Relaxed point defects in TiTa3Si2 (Cmmm)

Each is one defect in a periodic cell, named by the atoms that it adds and removes. Nearby atoms may have rearranged, and its site needn't be the most stable one. Unless it was free, the lattice is the bulk crystal's, which may come from another functional.

One Ti vacancy (Si16Ta24Ti7), relaxed in r2SCAN:
47
Lattice="-5.0268 8.6838 0 -5.0268 -8.6838 0 5.0268 0 8.7244" pbc="T T T"
Ti -7.542 -2.949 0
Ti -2.512 -2.949 0
Ti -5.027 -1.397 0
Ti -5.027 1.414 0
Ti -7.518 2.948 0
Ti -2.535 2.948 0
Ti -5.027 7.452 0
Ta -5.027 -4.32 1.415
Ta -7.502 -0.016 1.406
Ta -2.552 -0.016 1.406
Ta -5.027 4.336 1.407
Si -3.792 -6.556 2.077
Si -1.254 -2.166 2.138
Si -1.235 2.128 2.077
Si -3.773 6.518 2.138
Si -6.283 -2.18 2.162
Si -3.771 -2.18 2.162
Si -6.281 2.174 2.166
Si -3.773 2.174 2.166
Ta -2.524 -4.361 2.975
Ta -5.027 0.001 2.972
Ta 0 -0.016 3.015
Ta -2.502 4.323 2.975
Ta 0 -2.938 4.348
Ta 0 2.919 4.311
Ta -2.513 -7.238 4.362
Ta -5.027 -2.938 4.377
Ta -2.513 -1.413 4.362
Ta -2.513 1.446 4.362
Ta -5.027 2.919 4.413
Ta -2.513 7.271 4.362
Ta -2.502 -4.361 5.75
Ta -5.027 -0.016 5.71
Ta -2.524 4.323 5.75
Ta 0 0.001 5.752
Si -1.235 -6.556 6.647
Si -3.773 -2.166 6.586
Si -1.256 -2.18 6.563
Si 1.256 -2.18 6.563
Si -3.792 2.128 6.647
Si -1.254 2.174 6.558
Si 1.254 2.174 6.558
Si -1.254 6.518 6.586
Ta 0 -4.32 7.31
Ta -2.475 -0.016 7.318
Ta 2.475 -0.016 7.318
Ta 0 4.336 7.318

One Ta vacancy (Si16Ta23Ti8), relaxed in r2SCAN:
47
Lattice="-5.0268 8.6838 0 -5.0268 -8.6838 0 5.0268 0 8.7244" pbc="T T T"
Ti -7.558 -2.957 0.018
Ti -2.496 -2.957 0.018
Ti -7.558 2.957 0.018
Ti -2.496 2.957 0.018
Ta -5.027 -4.396 1.409
Ta -7.548 0 1.413
Ta -2.506 0 1.413
Ta -5.027 4.396 1.409
Si -6.283 -2.183 2.145
Si -3.771 -2.183 2.145
Si -6.283 2.183 2.145
Si -3.771 2.183 2.145
Si -3.792 -6.58 2.209
Si -1.235 -2.104 2.209
Si -1.235 2.104 2.209
Si -3.792 6.58 2.209
Ta -2.513 -4.342 2.94
Ta -5.027 0 2.936
Ta -2.513 4.342 2.94
Ta -2.503 -7.274 4.371
Ta 0 -2.974 4.387
Ta -5.027 -2.92 4.358
Ta -2.524 -1.41 4.371
Ta -2.524 1.41 4.371
Ta -5.027 2.92 4.358
Ta 0 2.974 4.387
Ta -2.503 7.274 4.371
Ta 0 0 5.593
Ta -2.513 -4.342 5.746
Ta -5.027 0 5.743
Ta -2.513 4.342 5.746
Si -1.26 -6.517 6.579
Si -3.767 -2.166 6.579
Si -1.252 -2.164 6.564
Si 1.252 -2.164 6.564
Si -3.767 2.166 6.579
Si -1.252 2.164 6.564
Si 1.252 2.164 6.564
Si -1.26 6.517 6.579
Ta 0 -4.338 7.335
Ta -2.476 0 7.33
Ta 2.476 0 7.33
Ta 0 4.338 7.335
Ti 0 -7.292 8.714
Ti 0 -1.385 8.722
Ti 0 1.385 8.722
Ti 0 7.292 8.714

One Si vacancy (Si15Ta24Ti8), relaxed in r2SCAN:
47
Lattice="-5.0268 8.6838 0 -5.0268 -8.6838 0 5.0268 0 8.7244" pbc="T T T"
Ti -7.54 -2.962 0.006
Ti -2.511 -2.968 0.007
Ti -5.027 -1.379 0.006
Ti -5.029 7.31 0.007
Ta -5.025 -4.353 1.413
Ta -7.542 0.011 1.413
Ta -2.518 -0.008 1.396
Ta -5.023 4.35 1.396
Si -6.311 2.165 2.114
Si -3.77 2.171 2.118
Si -1.229 2.177 2.114
Si -6.284 -2.171 2.154
Si -3.768 -2.183 2.161
Si -1.257 -2.171 2.182
Si -3.772 6.525 2.161
Ta -2.562 -4.419 2.946
Ta 0.048 0.077 2.946
Ta -5.018 0.009 2.961
Ta -2.522 4.333 2.961
Ta -2.554 -7.254 4.248
Ta 0.041 2.912 4.248
Ta -2.521 1.421 4.328
Ta -5.019 2.921 4.328
Ta -5.03 -2.935 4.372
Ta 0.002 -2.935 4.378
Ta -2.516 -1.407 4.378
Ta -2.51 7.277 4.372
Ta -2.506 -4.318 5.724
Ta -5.023 -0.011 5.741
Ta -0.008 -0.024 5.724
Ta -2.517 4.353 5.741
Si -1.268 -6.523 6.523
Si -1.246 2.181 6.523
Si 1.257 2.171 6.51
Si -3.77 -2.167 6.583
Si -1.257 -2.171 6.587
Si 1.256 -2.175 6.583
Si -3.77 2.171 6.56
Si -1.257 6.513 6.582
Ta -0.003 -4.359 7.327
Ta -2.51 0.017 7.327
Ta 2.505 0.005 7.315
Ta 0.009 4.337 7.315
Ti 0.005 -7.284 8.72
Ti 0.014 1.396 8.686
Ti -2.518 2.942 8.72
Ti 2.5 2.946 8.686
